Relaxed crystal structures

Ag4HgGe2S7 (Cc), relaxed in r2SCANh:
{"group": "Cc", "cell": {"a": 17.587, "b": 6.821, "c": 10.6, "beta": 93.04}, "sites": [["Ag", "4a", 0, 0.11, 0], ["Ag", "4a", 0.0654, 0.2857, 0.3619], ["Ag", "4a", 0.2152, 0.3136, 0.0719], ["Ag", "4a", 0.2777, 0.1732, 0.4545], ["Hg", "4a", 0.4295, 0.168, 0.1824], ["Ge", "4a", 0.139, 0.1792, 0.7113], ["Ge", "4a", 0.3491, 0.3276, 0.7849], ["S", "4a", 0.0496, 0.328, 0.819], ["S", "4a", 0.1084, 0.1241, 0.1679], ["S", "4a", 0.1641, 0.3387, 0.5411], ["S", "4a", 0.2443, 0.1712, 0.855], ["S", "4a", 0.3162, 0.3615, 0.2527], ["S", "4a", 0.3902, 0.1839, 0.614], ["S", "4a", 0.4355, 0.2886, 0.9411]]}

AgCuHgGeTe4 (I-4), relaxed in r2SCANh:
{"group": "I-4", "cell": {"a": 6.288, "c": 12.225}, "sites": [["Ag", "2a", 0, 0, 0], ["Cu", "2b", 0, 0, 0.5], ["Hg", "2c", 0, 0.5, 0.25], ["Ge", "2d", 0, 0.5, 0.75], ["Te", "8g", 0.2201, 0.2537, 0.6193]]}

Ag2HgGeTe3S (Cm), relaxed in r2SCANh:
{"group": "Cm", "cell": {"a": 8.898, "b": 8.773, "c": 7.478, "beta": 125.44}, "sites": [["Ag", "4b", 0, 0.2185, 0], ["Hg", "2a", 0.418, 0, 0.4965], ["Ge", "2a", 0.9696, 0, 0.5437], ["Te", "2a", 0.3325, 0, 0.802], ["Te", "4b", 0.3752, 0.2703, 0.2754], ["S", "2a", 0.854, 0, 0.736]]}

Ag2HgGeTe3S (P1), relaxed in r2SCANh:
{"group": "P1", "cell": {"a": 6.332, "b": 6.226, "c": 7.546, "alpha": 64.58, "beta": 64.96, "gamma": 90.18}, "sites": [["Ag", "1a", 0.007, 0.007, 0.016], ["Ag", "1a", 0.7926, 0.1946, 0.4591], ["Hg", "1a", 0.2491, 0.7104, 0.5095], ["Ge", "1a", 0.478, 0.4523, 0.0113], ["S", "1a", 0.1751, 0.1199, 0.2301], ["Te", "1a", 0.623, 0.577, 0.2368], ["Te", "1a", 0.3762, 0.8371, 0.7688], ["Te", "1a", 0.8359, 0.3434, 0.754]]}

Ag2HgGeSe4 (I-42m), relaxed in r2SCANh:
{"group": "I-42m", "cell": {"a": 5.895, "c": 12.184}, "sites": [["Ag", "4d", 0, 0.5, 0.25], ["Hg", "2a", 0, 0, 0], ["Ge", "2b", 0, 0, 0.5], ["Se", "8i", 0.2265, 0.2265, 0.3816]]}

Ag2HgGeSe4 (I-4), relaxed in r2SCANh:
{"group": "I-4", "cell": {"a": 6.065, "c": 11.547}, "sites": [["Ag", "2a", 0, 0, 0], ["Ge", "2b", 0, 0, 0.5], ["Ag", "2c", 0, 0.5, 0.25], ["Hg", "2d", 0, 0.5, 0.75], ["Se", "8g", 0.2692, 0.2738, 0.1161]]}

Ag2HgGeSe3S (Cm), relaxed in r2SCANh:
{"group": "Cm", "cell": {"a": 8.205, "b": 8.265, "c": 7.257, "beta": 124.01}, "sites": [["Ag", "4b", 0, 0.2293, 0], ["Hg", "2a", 0.5285, 0, 0.4891], ["Ge", "2a", 1.0157, 0, 0.4829], ["Se", "2a", 0.6662, 0, 0.2334], ["Se", "4b", 0.1188, 0.2267, 0.7241], ["S", "2a", 0.1334, 0, 0.2716]]}

Ag2HgGeSe3S (P1), relaxed in r2SCANh:
{"group": "P1", "cell": {"a": 6.075, "b": 5.916, "c": 7.044, "alpha": 65.32, "beta": 64.63, "gamma": 90.38}, "sites": [["Ag", "1a", 0, 0, 0], ["Ag", "1a", 0.7756, 0.1488, 0.4403], ["Hg", "1a", 0.266, 0.6509, 0.5036], ["Ge", "1a", 0.5048, 0.4422, -0.0152], ["S", "1a", 0.1972, 0.0914, 0.2205], ["Se", "1a", 0.6465, 0.5575, 0.2049], ["Se", "1a", 0.3747, 0.7902, 0.7691], ["Se", "1a", 0.8347, 0.3288, 0.7283]]}
